Relaxed structures from a DFT study of an O vacancy holding one H in amorphous In-Sn oxide (In:Sn = 9:1)

They can include metastable forms and reference structures, such as a clean host or a free molecule. Learned potentials proposed many of the starting structures, and made any amorphous part.

A periodic cell (HIn54O92Sn6, charge +1), relaxed in r2SCAN:
153
Lattice="12.5471 0 0 0 12.5471 0 0 0 12.5471" pbc="T T T"
In 4.899 4.652 0.177
Sn 10.824 5.037 0.246
O 2.05 11.181 0.385
O 11.601 0.083 0.479
In 3.78 1.642 0.592
O 12.411 3.785 0.891
O 1.633 1.409 1.025
O 7.024 4.828 1.125
O 7.787 1.784 1.248
O 11.922 6.566 1.175
O 9.391 7.935 1.329
H 12.363 9.325 1.294
In 5.015 11.275 1.292
O 9.261 11.277 1.265
O 6.415 7.88 1.44
O 3.736 9.51 1.442
Sn 1.586 9.421 1.466
In 7.939 9.501 1.502
In 1.292 5.919 1.598
O 4.765 3.143 1.705
O 4.118 5.862 1.733
In 12.109 1.962 1.786
O 9.748 4.972 1.957
In 8.026 6.38 2.097
Sn 11.022 11.725 2.231
O 4.032 0.274 2.296
O 2.096 7.703 2.384
O 6.742 11.15 2.36
In 6.811 3.216 2.5
In 8.104 0.263 2.586
In 4.538 7.816 2.555
In 11.048 7.915 2.586
In 2.04 12.467 2.763
O 10.176 0.876 2.864
O 0.043 0.261 3.107
O 1.53 10.484 3.154
In 3.806 4.534 3.349
O 11.049 10.078 3.267
O 1.647 5.221 3.522
O 11.955 2.948 3.609
O 8.208 9.27 3.581
O 6.607 1.463 3.758
O 2.947 2.652 3.94
In 10.285 4.33 3.888
O 8.262 3.723 4.029
O 7.258 6.51 4.134
O 10.09 6.676 4.116
O 12.505 7.988 4.158
In 4.565 1.148 4.254
O 4.955 9.182 4.321
O 5.551 4.078 4.396
O 3.901 6.706 4.354
In 1.888 7.199 4.526
In 6.74 10.492 4.477
O 8.409 12.19 4.638
In 0.136 10.095 4.691
O 2.769 12.391 4.772
In 11.582 1.161 4.872
In 1.15 3.654 4.859
In 8.593 7.945 5.105
In 7.959 1.664 5.449
Sn 7.212 4.915 5.399
O 5.438 11.844 5.356
O 11.7 4.685 5.522
In 3.715 10.554 5.588
O 11.608 11.699 5.606
O 9.971 2.206 5.661
In 11.481 6.804 5.732
O 1.885 9.437 5.761
In 9.653 10.951 5.777
In 4.919 7.494 6
O 10.475 8.891 5.976
O 0.641 2.006 6.051
O 2.737 4.488 6.131
O 7.875 9.918 6.192
O 4.509 1.625 6.324
O 9.02 5.04 6.393
O 0.941 6.811 6.401
O 6.928 3.225 6.534
In 4.639 3.697 6.503
In 2.434 0.945 6.572
O 5.69 5.667 6.734
O 7.777 7.4 6.944
In 10.601 3.682 7.053
O 5.124 9.342 7.059
O 7.55 0.846 7.391
O 3.526 11.783 7.427
In 5.589 12.473 7.435
O 3.32 7.41 7.495
In 1.344 8.504 7.608
In 2.18 5.527 7.835
O 10.892 6.823 7.793
O 0.922 0.146 8.045
In 7.133 9.119 8.027
O 9.852 11.121 7.96
In 10.35 8.893 8.091
O 2.61 2.337 8.246
In 8.78 6.093 8.245
O 11.103 2.04 8.296
O 0.402 4.441 8.365
O 12.21 9.653 8.428
In 0.601 2.304 8.562
In 6.966 2.783 8.619
O 5.058 3.628 8.636
In 11.718 11.844 8.674
O 6.839 11.082 8.793
In 4.169 8.817 8.917
O 10.226 4.58 9.024
In 8.525 12.485 9.035
In 2.378 11.654 9.228
O 7.458 4.903 9.334
In 5.455 5.7 9.251
O 1.022 6.962 9.262
O 8.86 8.185 9.348
O 2.138 9.475 9.26
O 5.576 0.953 9.399
Sn 11.836 5.85 9.392
O 6.017 7.842 9.352
O 3.382 5.5 9.593
O 8.355 1.998 9.916
In 3.931 2.23 9.856
O 4.162 10.728 9.973
O 10.417 0.218 10.133
In 10.436 2.564 10.235
O 0.44 11.359 10.417
O 11.32 7.558 10.467
In 0.102 9.261 10.576
O 2.755 0.582 10.725
In 5.882 11.656 10.65
O 0.157 2.101 10.752
In 2.369 6.809 10.907
O 4.021 8.051 11.053
O 12.114 4.952 11.156
O 7.912 12.189 11.198
O 6.193 3.274 11.435
O 5.926 5.962 11.406
Sn 9.585 8.12 11.368
In 7.794 4.684 11.523
O 10.696 9.826 11.459
O 3.345 3.146 11.695
In 6.062 8.042 11.736
In 3.353 9.898 11.748
In 0.966 0.242 11.849
In 1.198 3.635 11.755
O 9.301 6.164 11.803
In 9.902 11.689 11.833
In 7.205 1.546 11.859
O 9.671 3.522 11.922
O 7.913 9.044 11.893
O 1.54 8.587 11.998
O 5.534 10.159 12.142
O 5.342 0.394 12.384
O 2.152 5.401 12.38

A periodic cell (HIn54O92Sn6, charge +1), relaxed in HSE06:
153
Lattice="12.5471 0 0 0 12.5471 0 0 0 12.5471" pbc="T T T"
In 4.956 4.656 0.207
Sn 10.832 5.041 0.247
O 2.07 11.172 0.363
O 11.598 0.079 0.475
In 3.783 1.657 0.607
O 12.396 3.756 0.863
O 1.649 1.385 1.023
O 7.04 4.82 1.15
O 11.938 6.547 1.196
H 12.409 9.32 1.238
O 7.771 1.752 1.265
In 5.026 11.283 1.287
O 9.26 11.27 1.262
O 9.359 7.901 1.437
O 3.744 9.517 1.436
O 6.395 7.891 1.463
Sn 1.603 9.433 1.453
In 7.954 9.483 1.544
In 1.321 5.941 1.588
O 4.786 3.144 1.701
O 4.112 5.859 1.731
In 12.142 1.954 1.781
O 9.768 4.969 1.955
In 8.028 6.363 2.114
Sn 11.026 11.722 2.215
O 4.034 0.271 2.296
O 2.102 7.716 2.38
O 6.738 11.141 2.369
In 6.827 3.199 2.513
In 8.102 0.244 2.608
In 4.525 7.83 2.558
In 11.056 7.873 2.601
In 2.048 12.462 2.769
O 10.169 0.833 2.885
O 0.051 0.266 3.076
O 1.54 10.488 3.14
O 11.111 10.042 3.17
In 3.82 4.538 3.344
O 1.65 5.215 3.508
O 11.944 2.942 3.596
O 8.203 9.302 3.626
O 6.602 1.466 3.778
O 2.965 2.673 3.928
In 10.295 4.335 3.877
O 8.278 3.722 4.033
O 7.3 6.499 4.14
O 10.114 6.656 4.152
O 12.508 7.976 4.165
In 4.561 1.15 4.262
O 3.888 6.722 4.347
O 4.938 9.191 4.336
O 5.562 4.091 4.385
In 1.877 7.178 4.513
In 6.722 10.492 4.504
In 0.132 10.085 4.655
O 8.382 12.193 4.66
In 11.57 1.156 4.846
In 1.166 3.641 4.848
O 2.778 12.404 4.77
In 8.607 7.947 5.105
Sn 7.215 4.908 5.392
O 5.424 11.841 5.375
In 7.951 1.658 5.466
O 11.695 4.664 5.528
O 11.571 11.679 5.509
In 3.701 10.561 5.593
O 9.965 2.163 5.686
In 11.492 6.785 5.744
O 1.862 9.469 5.769
In 9.632 10.962 5.791
O 0.648 1.985 6.005
In 4.885 7.492 6.004
O 10.467 8.903 5.964
O 2.739 4.481 6.147
O 7.864 9.933 6.214
O 4.491 1.641 6.318
O 9.002 5.011 6.406
O 0.947 6.817 6.395
O 6.917 3.227 6.536
In 4.647 3.708 6.505
In 2.421 0.946 6.575
O 5.705 5.68 6.698
In 10.582 3.667 7.04
O 7.832 7.42 6.954
O 5.116 9.326 7.062
O 7.527 0.854 7.406
O 3.515 11.798 7.422
In 5.573 12.488 7.439
O 3.305 7.42 7.487
In 1.338 8.511 7.598
In 2.185 5.54 7.836
O 10.901 6.83 7.789
In 7.115 9.118 8.019
O 9.863 11.141 7.957
O 0.889 0.142 8.054
In 10.346 8.895 8.059
O 2.592 2.316 8.248
In 8.788 6.083 8.229
O 11.111 2.08 8.315
O 0.443 4.447 8.41
O 12.196 9.64 8.446
In 0.598 2.304 8.589
In 6.954 2.79 8.621
O 5.057 3.636 8.645
In 11.714 11.825 8.722
O 6.832 11.087 8.796
In 4.166 8.813 8.916
O 10.238 4.602 9.005
In 8.512 12.487 9.034
O 2.147 9.485 9.223
In 2.367 11.646 9.213
O 7.463 4.92 9.341
In 5.468 5.706 9.286
O 1.025 6.969 9.264
O 6.009 7.84 9.341
O 8.869 8.208 9.332
O 5.551 0.958 9.398
Sn 11.847 5.853 9.388
O 3.402 5.542 9.577
In 3.907 2.22 9.85
O 8.344 2.004 9.906
O 4.156 10.726 9.97
O 10.396 0.215 10.139
In 10.419 2.576 10.23
O 0.434 11.341 10.432
O 11.319 7.552 10.461
In 0.092 9.248 10.581
In 5.866 11.667 10.64
O 2.728 0.57 10.688
O 0.161 2.105 10.757
In 2.381 6.819 10.898
O 4.034 8.058 11.056
O 12.099 4.959 11.155
O 7.898 12.204 11.193
Sn 9.57 8.123 11.302
O 5.946 5.977 11.43
O 10.67 9.82 11.44
O 6.231 3.294 11.465
In 7.816 4.703 11.523
O 3.334 3.132 11.69
In 1.185 3.647 11.745
In 3.361 9.902 11.739
In 0.978 0.233 11.845
O 9.31 6.192 11.828
In 6.055 8.054 11.773
In 9.885 11.681 11.834
In 7.194 1.545 11.874
O 9.67 3.551 11.901
O 7.923 8.998 11.938
O 1.556 8.59 11.967
O 5.532 10.177 12.134
O 5.325 0.406 12.377
O 2.12 5.414 12.358

A periodic cell (HIn54O92Sn6, charge -1), relaxed in r2SCAN:
153
Lattice="12.5471 0 0 0 12.5471 0 0 0 12.5471" pbc="T T T"
In 4.901 4.636 0.165
Sn 10.807 5.024 0.227
O 11.463 0.477 0.349
In 3.739 1.645 0.53
O 1.811 11.17 0.541
O 1.584 1.707 0.719
O 12.409 3.874 0.947
H 11.898 10.638 1.037
O 7.024 4.797 1.116
O 11.869 6.551 1.14
O 7.829 1.752 1.272
O 9.365 7.931 1.35
In 5.115 11.342 1.299
O 9.234 11.306 1.25
O 6.404 7.879 1.446
Sn 0.932 9.158 1.477
In 7.934 9.51 1.491
In 1.203 5.833 1.601
O 3.817 9.688 1.59
O 4.761 3.114 1.682
O 4.208 5.863 1.745
In 12.182 1.975 1.756
O 9.713 4.955 1.942
In 7.99 6.376 2.091
O 3.942 0.291 2.233
Sn 11.116 11.654 2.169
O 2.123 7.652 2.29
O 6.781 11.163 2.416
In 6.796 3.18 2.492
In 4.469 7.871 2.529
In 8.184 0.236 2.616
In 11.027 7.926 2.6
In 2.083 12.03 2.662
O 0.189 0.259 2.994
O 10.254 0.736 2.98
O 1.36 10.212 3.191
In 3.816 4.569 3.346
O 1.625 5.21 3.531
O 11.946 2.923 3.59
O 8.154 9.216 3.58
O 10.848 10.228 3.592
O 6.567 1.433 3.75
In 10.271 4.304 3.859
O 2.975 2.701 3.96
O 8.247 3.683 4.031
O 7.255 6.47 4.138
O 10.083 6.646 4.115
In 4.498 1.132 4.201
O 12.476 7.956 4.213
O 5.546 4.065 4.402
O 3.877 6.704 4.353
O 4.958 9.134 4.399
In 1.872 7.216 4.477
In 6.728 10.466 4.502
O 8.353 12.173 4.678
O 2.773 12.285 4.728
In 11.589 1.108 4.807
In 0.071 10.06 4.814
In 1.157 3.631 4.854
In 8.572 7.904 5.108
Sn 7.193 4.886 5.402
O 5.425 11.815 5.375
In 7.934 1.637 5.452
O 11.681 4.644 5.508
O 9.961 2.165 5.628
In 3.725 10.51 5.647
In 9.695 10.877 5.614
In 11.477 6.754 5.745
O 1.885 9.416 5.793
O 11.657 11.732 5.794
O 0.651 1.962 6.008
In 4.883 7.478 6.025
O 10.467 8.825 5.988
O 2.73 4.474 6.144
O 7.893 9.868 6.186
O 4.478 1.585 6.287
O 9.006 5.013 6.39
O 0.955 6.772 6.389
In 2.416 0.875 6.544
O 6.911 3.201 6.544
In 4.615 3.655 6.492
O 5.661 5.642 6.739
O 7.734 7.359 6.949
In 10.578 3.631 7.027
O 5.084 9.33 7.13
O 7.522 0.837 7.408
In 5.572 12.471 7.431
O 3.325 7.393 7.546
O 3.524 11.76 7.478
In 1.339 8.456 7.602
In 2.183 5.516 7.843
O 10.878 6.802 7.804
O 9.805 11.08 7.896
O 0.951 0.144 8.045
In 7.099 9.095 8.021
In 10.313 8.896 8.081
O 11.111 1.994 8.245
O 2.619 2.322 8.199
In 8.786 6.071 8.237
O 0.39 4.434 8.32
O 12.188 9.648 8.365
In 0.608 2.309 8.522
In 11.687 11.859 8.504
In 6.96 2.77 8.641
O 5.053 3.613 8.628
O 6.787 11.053 8.805
O 10.226 4.536 9.008
In 4.12 8.835 9.02
In 8.511 12.432 9.018
In 5.442 5.697 9.243
O 2.096 9.471 9.221
O 7.448 4.901 9.319
O 1.013 6.932 9.266
O 8.828 8.165 9.328
In 2.355 11.645 9.289
O 5.54 0.921 9.399
Sn 11.832 5.815 9.394
O 5.968 7.854 9.395
O 3.378 5.505 9.612
In 3.909 2.215 9.827
O 8.372 1.97 9.898
O 10.412 0.177 10.055
In 10.462 2.508 10.218
O 4.038 10.701 10.181
O 11.304 7.555 10.437
O 0.402 11.378 10.373
In 0.073 9.286 10.502
O 0.135 2.151 10.655
In 5.84 11.63 10.663
O 2.709 0.615 10.761
In 2.333 6.779 10.945
O 12.143 4.942 11.159
O 3.965 8.056 11.179
O 7.908 12.173 11.18
Sn 9.577 8.126 11.338
O 6.251 3.249 11.414
O 5.929 5.95 11.398
O 10.653 9.855 11.372
In 7.801 4.681 11.512
O 3.433 3.191 11.637
In 0.846 0.265 11.825
In 1.225 3.544 11.827
O 9.294 6.168 11.783
In 6.039 8.036 11.763
In 9.932 11.75 11.838
In 7.248 1.527 11.871
O 9.672 3.519 11.884
O 7.908 9.013 11.889
O 1.446 8.587 11.96
In 3.275 9.861 12.042
O 5.59 10.156 12.177
O 5.361 0.416 12.38
O 2.166 5.354 12.414

A periodic cell (HIn54O92Sn6, charge -1), relaxed in HSE06:
153
Lattice="12.5471 0 0 0 12.5471 0 0 0 12.5471" pbc="T T T"
In 4.952 4.625 0.184
Sn 10.812 5.038 0.23
O 11.464 0.492 0.335
In 3.744 1.657 0.546
O 1.835 11.183 0.535
O 1.594 1.721 0.701
O 12.397 3.863 0.934
H 11.904 10.681 0.956
O 7.039 4.785 1.138
O 11.867 6.54 1.174
O 9.234 11.287 1.243
O 7.815 1.717 1.285
In 5.124 11.341 1.292
O 6.383 7.882 1.466
O 9.329 7.9 1.462
Sn 0.935 9.145 1.483
In 7.941 9.488 1.533
In 1.204 5.84 1.595
O 3.837 9.681 1.568
In 12.192 1.967 1.739
O 4.789 3.105 1.679
O 4.207 5.847 1.736
O 9.722 4.943 1.939
In 7.99 6.358 2.105
Sn 11.129 11.628 2.144
O 3.943 0.283 2.23
O 2.136 7.64 2.289
O 6.775 11.153 2.422
In 6.817 3.158 2.502
In 4.454 7.872 2.525
In 8.19 0.205 2.624
In 11.032 7.935 2.618
In 2.091 12.019 2.66
O 0.195 0.248 2.948
O 10.255 0.676 2.98
O 1.386 10.206 3.188
In 3.835 4.567 3.335
O 1.627 5.192 3.518
O 10.888 10.144 3.492
O 11.93 2.907 3.572
O 8.131 9.239 3.626
O 6.563 1.432 3.77
In 10.281 4.314 3.844
O 2.993 2.718 3.944
O 8.263 3.679 4.035
O 7.296 6.456 4.142
O 10.107 6.64 4.149
In 4.492 1.133 4.207
O 12.491 7.936 4.216
O 3.868 6.71 4.346
O 5.555 4.073 4.396
O 4.935 9.14 4.42
In 1.865 7.179 4.465
In 6.71 10.467 4.53
O 8.344 12.169 4.686
O 2.785 12.298 4.724
In 11.578 1.1 4.778
In 1.177 3.61 4.84
In 0.064 10.043 4.778
In 8.59 7.906 5.106
Sn 7.197 4.879 5.393
O 5.415 11.809 5.401
In 7.927 1.629 5.462
O 11.675 4.624 5.507
O 9.955 2.12 5.649
In 9.676 10.896 5.65
In 3.708 10.518 5.654
O 11.63 11.71 5.679
In 11.493 6.737 5.75
O 1.858 9.455 5.814
O 0.659 1.94 5.963
In 4.853 7.482 6.026
O 10.469 8.854 5.971
O 2.732 4.462 6.162
O 7.886 9.891 6.215
O 4.459 1.599 6.282
O 8.989 4.984 6.401
O 0.963 6.779 6.387
In 2.403 0.873 6.55
O 6.903 3.201 6.543
In 4.626 3.667 6.49
O 5.679 5.66 6.703
In 10.559 3.618 7.009
O 7.792 7.383 6.955
O 5.075 9.319 7.139
O 7.502 0.841 7.415
In 5.556 12.487 7.436
O 3.313 7.402 7.537
O 3.511 11.776 7.477
In 1.336 8.466 7.597
In 2.19 5.53 7.844
O 10.889 6.814 7.792
O 9.829 11.107 7.904
In 10.313 8.9 8.049
In 7.082 9.096 8.016
O 0.913 0.138 8.052
O 2.6 2.297 8.207
In 8.796 6.063 8.219
O 11.117 2.044 8.265
O 0.428 4.445 8.357
O 12.176 9.634 8.394
In 0.604 2.314 8.546
In 6.953 2.782 8.64
O 5.053 3.623 8.632
In 11.69 11.834 8.596
O 6.782 11.06 8.811
O 10.237 4.566 8.987
In 4.117 8.835 9.023
In 8.5 12.443 9.018
O 2.105 9.483 9.194
O 7.452 4.921 9.324
In 5.454 5.704 9.277
O 1.016 6.943 9.274
O 8.837 8.192 9.309
In 2.347 11.644 9.28
O 5.519 0.926 9.399
Sn 11.843 5.82 9.39
O 5.961 7.854 9.389
O 3.396 5.544 9.599
In 3.892 2.211 9.824
O 8.366 1.984 9.882
O 10.393 0.187 10.068
In 10.452 2.531 10.217
O 4.027 10.703 10.187
O 11.299 7.551 10.429
O 0.4 11.362 10.396
In 0.066 9.269 10.512
O 2.68 0.614 10.727
O 0.13 2.166 10.661
In 5.826 11.637 10.655
In 2.344 6.788 10.943
O 12.12 4.951 11.158
O 3.972 8.064 11.182
O 7.9 12.194 11.174
Sn 9.561 8.132 11.272
O 10.629 9.855 11.346
O 6.289 3.265 11.437
O 5.945 5.961 11.42
In 7.822 4.701 11.513
O 3.444 3.188 11.638
In 0.857 0.262 11.832
In 1.215 3.548 11.83
O 9.299 6.199 11.806
In 6.03 8.046 11.797
In 9.922 11.747 11.843
In 7.235 1.525 11.883
O 9.672 3.55 11.867
O 1.458 8.592 11.938
O 7.918 8.964 11.934
In 3.272 9.864 12.038
O 5.597 10.17 12.165
O 5.345 0.421 12.375
O 2.124 5.364 12.396

A periodic cell (HIn54O92Sn6, charge +1), relaxed in r2SCAN:
153
Lattice="12.5471 0 0 0 12.5471 0 0 0 12.5471" pbc="T T T"
In 4.894 4.677 0.161
Sn 10.811 5.029 0.252
O 11.583 0.166 0.45
In 3.748 1.685 0.549
O 1.855 11.177 0.551
O 1.581 1.702 0.698
O 12.388 3.863 0.947
O 7.028 4.81 1.115
O 11.869 6.624 1.14
O 7.842 1.761 1.258
O 9.363 7.923 1.293
O 9.331 11.278 1.274
In 5.157 11.389 1.293
O 6.431 7.897 1.426
Sn 0.922 9.337 1.388
In 7.946 9.518 1.49
In 1.215 5.909 1.579
O 3.862 9.738 1.61
O 4.761 3.165 1.68
O 4.177 5.929 1.721
In 12.26 1.971 1.783
O 9.736 5.008 1.971
In 7.969 6.382 2.106
O 3.968 0.324 2.236
O 2.013 7.773 2.197
Sn 11.158 11.671 2.207
O 6.839 11.194 2.386
In 6.797 3.195 2.485
In 4.503 7.921 2.515
In 8.215 0.272 2.623
In 10.952 7.879 2.629
In 2.145 12.021 2.713
O 0.223 0.233 2.983
O 10.292 0.769 2.955
O 1.344 10.224 3.19
In 3.819 4.61 3.328
O 10.954 10.082 3.349
O 1.638 5.257 3.502
O 11.989 2.928 3.597
O 8.193 9.24 3.57
O 6.585 1.455 3.74
O 2.98 2.731 3.938
In 10.283 4.279 3.872
O 8.25 3.71 4.019
In 4.514 1.17 4.205
O 7.251 6.518 4.151
O 10.058 6.646 4.161
O 12.451 7.924 4.154
O 3.866 6.764 4.306
O 5.551 4.106 4.39
In 1.868 7.28 4.414
O 4.997 9.164 4.388
In 6.756 10.498 4.481
O 8.386 12.206 4.673
O 2.801 12.31 4.74
In 11.616 1.142 4.82
In 1.187 3.664 4.847
In 0.023 10.009 4.797
In 8.588 7.95 5.116
In 7.94 1.677 5.442
Sn 7.21 4.915 5.392
O 5.453 11.842 5.362
O 11.697 4.641 5.514
O 9.974 2.2 5.601
In 3.754 10.532 5.638
O 11.623 11.723 5.648
In 11.494 6.74 5.742
O 1.905 9.404 5.712
In 9.656 10.973 5.76
O 10.528 8.919 5.944
O 0.667 1.991 6.019
In 4.884 7.502 5.99
O 2.758 4.499 6.128
O 7.89 9.907 6.192
O 4.489 1.614 6.286
O 9.014 5.014 6.402
O 0.97 6.779 6.358
O 6.912 3.227 6.531
In 4.642 3.687 6.475
In 2.43 0.906 6.551
O 5.708 5.7 6.728
In 10.58 3.641 7.028
O 7.862 7.426 6.993
O 5.101 9.337 7.123
O 7.553 0.86 7.396
In 5.592 12.503 7.413
O 3.34 7.396 7.528
In 1.385 8.467 7.522
O 3.543 11.783 7.458
In 2.21 5.528 7.829
O 10.908 6.819 7.805
In 10.327 8.885 8.043
In 7.113 9.126 8.034
O 9.838 11.111 7.951
O 0.941 0.149 8.052
O 2.615 2.335 8.21
In 8.81 6.066 8.249
O 11.109 2.018 8.263
O 12.206 9.645 8.321
O 0.441 4.473 8.384
In 0.609 2.321 8.537
In 6.969 2.788 8.627
O 5.065 3.641 8.61
In 11.723 11.84 8.612
O 6.805 11.087 8.803
O 10.259 4.566 9.018
In 4.149 8.831 9.005
In 8.512 12.474 9.031
O 2.134 9.497 9.133
In 5.469 5.711 9.235
O 7.468 4.902 9.325
O 1.014 7.028 9.322
In 2.392 11.661 9.257
O 5.554 0.947 9.389
Sn 11.858 5.853 9.415
O 6.007 7.867 9.393
O 8.874 8.227 9.368
O 3.398 5.522 9.596
In 3.925 2.248 9.823
O 8.378 1.991 9.902
O 10.418 0.173 10.107
In 10.456 2.576 10.214
O 4.046 10.694 10.175
In 0.27 9.17 10.355
O 0.42 11.302 10.391
O 11.306 7.632 10.466
In 5.826 11.655 10.645
O 2.725 0.613 10.729
O 0.109 2.126 10.691
In 2.394 6.76 10.962
O 12.134 4.974 11.181
O 4.002 8.063 11.159
O 7.893 12.198 11.197
O 6.222 3.272 11.408
O 5.948 5.971 11.394
Sn 9.556 8.068 11.363
In 7.795 4.671 11.518
O 3.421 3.199 11.634
In 6.078 8.06 11.737
O 10.739 9.851 11.692
In 0.918 0.231 11.802
In 1.214 3.545 11.825
O 9.309 6.131 11.758
In 7.215 1.556 11.867
O 9.675 3.511 11.917
O 7.951 9.075 11.871
In 9.868 11.839 11.877
O 1.502 8.596 11.964
In 3.347 9.857 12.054
O 5.617 10.177 12.172
O 5.349 0.443 12.367
O 2.162 5.344 12.416
H 11.221 9.71 12.537

A periodic cell (HIn54O92Sn6, charge +1), relaxed in HSE06:
153
Lattice="12.5471 0 0 0 12.5471 0 0 0 12.5471" pbc="T T T"
In 4.943 4.668 0.181
Sn 10.817 5.027 0.252
O 11.578 0.14 0.448
O 1.877 11.171 0.543
In 3.751 1.694 0.565
O 1.588 1.689 0.69
O 12.362 3.819 0.916
O 7.039 4.804 1.138
O 11.889 6.585 1.16
O 7.817 1.735 1.271
O 9.313 11.283 1.277
In 5.162 11.385 1.285
O 9.331 7.888 1.405
Sn 0.926 9.344 1.373
O 6.412 7.902 1.452
In 7.96 9.497 1.541
In 1.256 5.933 1.57
O 3.885 9.727 1.582
O 4.782 3.159 1.677
O 4.156 5.916 1.709
In 12.274 1.961 1.779
O 9.751 4.996 1.969
In 7.973 6.37 2.116
O 3.963 0.313 2.234
O 2.024 7.784 2.2
Sn 11.139 11.682 2.199
O 6.824 11.184 2.397
In 6.811 3.183 2.496
In 4.489 7.925 2.511
In 8.198 0.257 2.637
In 10.979 7.836 2.628
In 2.141 12.022 2.715
O 0.217 0.23 2.951
O 10.275 0.754 2.958
O 11.014 10.033 3.234
O 1.357 10.227 3.173
In 3.831 4.614 3.323
O 1.643 5.252 3.491
O 11.98 2.922 3.588
O 8.187 9.283 3.621
O 6.572 1.464 3.761
O 2.995 2.749 3.921
In 10.292 4.288 3.86
O 8.264 3.706 4.024
In 4.503 1.171 4.21
O 7.302 6.513 4.156
O 10.089 6.633 4.19
O 12.459 7.911 4.163
O 3.859 6.777 4.296
O 5.558 4.127 4.383
In 1.865 7.269 4.407
O 4.976 9.175 4.406
In 6.736 10.502 4.511
O 8.368 12.217 4.685
O 2.805 12.323 4.736
In 11.604 1.145 4.805
In 1.205 3.65 4.834
In 0.01 10.001 4.751
In 8.617 7.959 5.11
Sn 7.215 4.913 5.381
O 5.438 11.841 5.385
In 7.931 1.677 5.454
O 11.694 4.622 5.516
O 11.585 11.709 5.537
O 9.966 2.162 5.63
In 3.738 10.542 5.64
In 11.513 6.719 5.75
O 1.886 9.425 5.709
In 9.632 10.999 5.787
O 10.526 8.951 5.921
O 0.677 1.974 5.977
In 4.858 7.509 5.989
O 2.766 4.487 6.143
O 7.877 9.934 6.219
O 4.469 1.63 6.282
O 9 4.985 6.408
O 0.979 6.784 6.354
O 6.901 3.235 6.529
In 4.657 3.699 6.474
In 2.417 0.908 6.557
O 5.737 5.729 6.696
In 10.571 3.629 7.015
O 7.964 7.471 7.013
O 5.097 9.326 7.13
O 7.528 0.872 7.406
In 5.575 12.518 7.417
O 3.327 7.407 7.514
In 1.383 8.478 7.503
O 3.528 11.796 7.453
In 2.218 5.539 7.825
O 10.921 6.827 7.799
In 10.32 8.885 8.005
In 7.104 9.133 8.033
O 9.853 11.141 7.95
O 0.905 0.142 8.063
O 2.597 2.314 8.22
In 8.822 6.046 8.226
O 11.118 2.063 8.284
O 12.194 9.628 8.333
O 0.478 4.483 8.42
In 0.607 2.32 8.571
In 6.963 2.797 8.625
O 5.068 3.65 8.615
In 11.722 11.812 8.679
O 6.799 11.098 8.809
O 10.271 4.59 8.998
In 4.149 8.825 9.003
In 8.502 12.484 9.031
O 2.139 9.501 9.103
In 2.382 11.655 9.245
O 7.476 4.921 9.33
In 5.486 5.718 9.266
O 1.019 7.035 9.332
O 5.528 0.952 9.389
Sn 11.87 5.856 9.414
O 6.008 7.865 9.383
O 8.889 8.292 9.367
O 3.422 5.559 9.575
In 3.906 2.242 9.82
O 8.373 2.001 9.885
O 10.399 0.167 10.121
In 10.445 2.599 10.212
O 4.035 10.69 10.17
In 0.294 9.135 10.339
O 0.42 11.271 10.411
O 11.312 7.626 10.466
In 5.81 11.663 10.635
O 2.694 0.605 10.697
O 0.101 2.125 10.699
In 2.416 6.759 10.956
O 12.107 4.965 11.173
O 4.019 8.063 11.152
O 7.881 12.22 11.193
Sn 9.55 8.075 11.306
O 6.256 3.289 11.431
O 5.965 5.981 11.415
In 7.814 4.691 11.521
O 3.422 3.188 11.635
O 10.695 9.84 11.7
In 0.928 0.208 11.811
In 1.199 3.536 11.828
O 9.314 6.161 11.787
In 6.076 8.069 11.77
In 7.199 1.555 11.88
O 9.664 3.539 11.898
O 1.531 8.588 11.939
O 7.96 9.021 11.927
In 9.847 11.83 11.884
In 3.354 9.851 12.043
O 5.619 10.191 12.153
O 5.331 0.445 12.364
O 2.118 5.344 12.387
H 11.21 9.69 12.518
